Relaxed crystal structures

Sr3Co2WO9 (P1), relaxed in r2SCAN+U:
{"group": "P1", "cell": {"a": 5.478, "b": 5.478, "c": 6.764, "alpha": 88.85, "beta": 88.87, "gamma": 60.59}, "sites": [["Sr", "1a", 0, 0, 0], ["Sr", "1a", 0.3302, 0.3317, 0.6887], ["Sr", "1a", 0.6617, 0.6632, 0.3748], ["Co", "1a", 0.6657, 0.6686, 0.8386], ["Co", "1a", 0.9959, 0.9984, 0.5265], ["W", "1a", 0.3314, 0.3344, 0.1923], ["O", "1a", 0.0145, 0.5001, 0.0266], ["O", "1a", 0.1607, 0.6594, 0.3566], ["O", "1a", 0.1646, 0.1628, 0.3526], ["O", "1a", 0.3221, 0.8153, 0.6846], ["O", "1a", 0.4955, 0.0163, 0.0261], ["O", "1a", 0.5053, 0.5049, 0.037], ["O", "1a", 0.6572, 0.1672, 0.3582], ["O", "1a", 0.8233, 0.8336, 0.6866], ["O", "1a", 0.8426, 0.314, 0.6919]]}
